Relaxed structures: Fm-3m TiN(100) on P63/mmc SrAgP(10-10)

4 cells of TiN(100) on 1 of SrAgP(10-10), with [001] along [1-210]; the film is strained by +3.8% and −2.5% in the plane and +0.1% along its normal. The learned potential PET-MAD placed the film on the substrate, for up to three pairs of terminations. DFT then relaxed up to 6 Å on each side of the interface, with the rest of the substrate held and the rest of the film rigid, and the same atoms of each slab alone.

The interface (12 Ag, 24 N, 12 P, 12 Sr and 24 Ti atoms), relaxed in r2SCAN+rVV10:
84
Lattice="4.394 0 0 0 8.2512 0 0 0 50.4" pbc="T T F"
Ag 2.198 6.186 7.031
P 0.002 6.184 8.013
Sr 2.201 0.007 9.343
Sr 2.197 4.12 9.341
P 4.393 2.064 10.442
Ag 4.392 6.186 10.543
Ag 2.199 2.063 11.805
P 2.195 6.192 11.806
Sr 0 0 13.07
Sr 0 4.126 13.07
P 2.197 2.063 14.339
Ag 2.197 6.188 14.339
Ag 0 2.063 15.607
P 0 6.188 15.607
Sr 2.197 0 16.875
Sr 2.197 4.126 16.875
P 0 2.063 18.144
Ag 0 6.188 18.144
Ag 2.197 2.063 19.412
P 2.197 6.188 19.412
Sr 0 0 20.681
Sr 0 4.126 20.681
P 2.197 2.063 21.949
Ag 2.197 6.188 21.949
Ag 0 2.063 23.218
P 0 6.188 23.218
Sr 2.197 0 24.486
Sr 2.197 4.126 24.486
P 0.002 2.066 25.747
Ag 0.001 6.188 25.748
Ag 2.2 2.069 26.987
P 2.198 6.192 27.098
Sr 0.002 4.152 28.237
Sr 0.003 8.24 28.226
P 2.203 2.068 29.494
Ag 0.005 2.064 30.572
N 2.219 4.139 32.746
N 0.022 6.192 32.715
N 2.219 8.245 32.746
N 0.023 2.067 32.806
Ti 2.217 2.067 32.805
Ti 0.023 4.162 32.89
Ti 2.219 6.192 32.893
Ti 0.023 8.222 32.89
N 2.219 2.067 34.847
N 0.022 0.001 34.866
Ti 2.22 0.024 34.905
Ti 0.022 2.067 34.911
N 0.022 4.133 34.866
Ti 2.22 4.11 34.905
Ti 0.022 6.193 34.917
N 2.22 6.192 34.87
N 2.22 0.005 37.014
N 0.023 2.067 37.014
Ti 2.22 2.067 36.967
Ti 0.023 4.135 36.966
N 2.22 4.129 37.014
N 0.022 6.192 37.014
Ti 2.22 6.192 36.961
Ti 0.023 8.25 36.966
N 0.024 0.003 39.088
Ti 2.218 0.004 39.117
Ti 0.021 2.067 39.117
N 2.221 2.066 39.088
N 0.024 4.129 39.088
Ti 2.218 4.13 39.117
Ti 0.021 6.193 39.117
N 2.221 6.192 39.088
Ti 0.024 0.002 41.194
N 2.222 0.002 41.216
N 0.025 2.065 41.216
Ti 2.221 2.065 41.194
Ti 0.024 4.128 41.194
N 2.222 4.128 41.216
N 0.025 6.19 41.216
Ti 2.221 6.19 41.194
Ti 2.223 0.002 43.191
Ti 0.026 2.064 43.191
Ti 2.223 4.127 43.191
Ti 0.026 6.19 43.191
N 0.027 0.003 43.372
N 2.224 2.066 43.372
N 0.027 4.129 43.372
N 2.224 6.192 43.372

The slab of P63/mmc SrAgP(10-10) alone (12 Ag, 12 P and 12 Sr atoms), relaxed in r2SCAN+rVV10:
36
Lattice="4.394 0 0 0 8.2512 0 0 0 38.4" pbc="T T F"
Ag 2.198 6.186 7.457
P 0.002 6.184 8.439
Sr 2.201 0.007 9.77
Sr 2.197 4.12 9.768
P 4.393 2.064 10.868
Ag 4.392 6.186 10.97
Ag 2.199 2.063 12.232
P 2.195 6.192 12.232
Sr 0 0 13.496
Sr 0 4.126 13.496
P 2.197 2.063 14.765
Ag 2.197 6.188 14.765
Ag 0 2.063 16.033
P 0 6.188 16.033
Sr 2.197 0 17.302
Sr 2.197 4.126 17.302
P 0 2.063 18.57
Ag 0 6.188 18.57
Ag 2.197 2.063 19.839
P 2.197 6.188 19.839
Sr 0 0 21.107
Sr 0 4.126 21.107
P 2.197 2.063 22.375
Ag 2.197 6.188 22.375
Ag 0 2.063 23.644
P 0 6.188 23.644
Sr 2.197 0 24.912
Sr 2.197 4.126 24.912
P 0 2.065 26.179
Ag 0.001 6.187 26.17
Ag 2.197 2.061 27.448
P 2.197 6.191 27.519
Sr 4.392 4.139 28.643
Sr 0.001 8.24 28.644
P 2.197 2.066 29.977
Ag 0 2.064 30.94

The strained slab of Fm-3m TiN(100) alone (24 N and 24 Ti atoms), relaxed in r2SCAN+rVV10:
48
Lattice="4.394 0 0 0 8.2512 0 0 0 24" pbc="T T F"
N 2.226 0.008 6.681
N 0.029 2.071 6.68
N 2.226 4.134 6.681
N 0.029 6.197 6.68
Ti 0.03 0.008 6.844
Ti 2.226 2.071 6.844
Ti 0.029 4.134 6.844
Ti 2.226 6.197 6.844
N 0.029 0.008 8.823
N 2.227 2.071 8.823
N 0.029 4.134 8.823
N 2.227 6.197 8.823
Ti 2.226 0.008 8.865
Ti 0.03 2.071 8.865
Ti 2.226 4.134 8.865
Ti 0.03 6.197 8.865
Ti 0.03 0.008 10.916
Ti 2.226 2.071 10.916
Ti 0.03 4.134 10.916
Ti 2.226 6.197 10.916
N 2.226 0.008 10.97
N 0.029 2.071 10.97
N 2.226 4.134 10.97
N 0.029 6.197 10.97
N 0.031 0.008 13.042
N 2.228 2.071 13.042
N 0.031 4.134 13.042
N 2.228 6.196 13.042
Ti 2.225 0.009 13.072
Ti 0.028 2.072 13.072
Ti 2.225 4.135 13.072
Ti 0.028 6.197 13.072
Ti 0.031 0.007 15.149
Ti 2.228 2.069 15.149
Ti 0.031 4.132 15.149
Ti 2.228 6.195 15.149
N 2.229 0.006 15.17
N 0.032 2.069 15.17
N 2.229 4.132 15.17
N 0.032 6.195 15.17
Ti 2.23 0.006 17.145
Ti 0.033 2.069 17.145
Ti 2.23 4.132 17.145
Ti 0.033 6.195 17.145
N 0.034 0.008 17.326
N 2.231 2.071 17.326
N 0.034 4.133 17.326
N 2.231 6.196 17.326
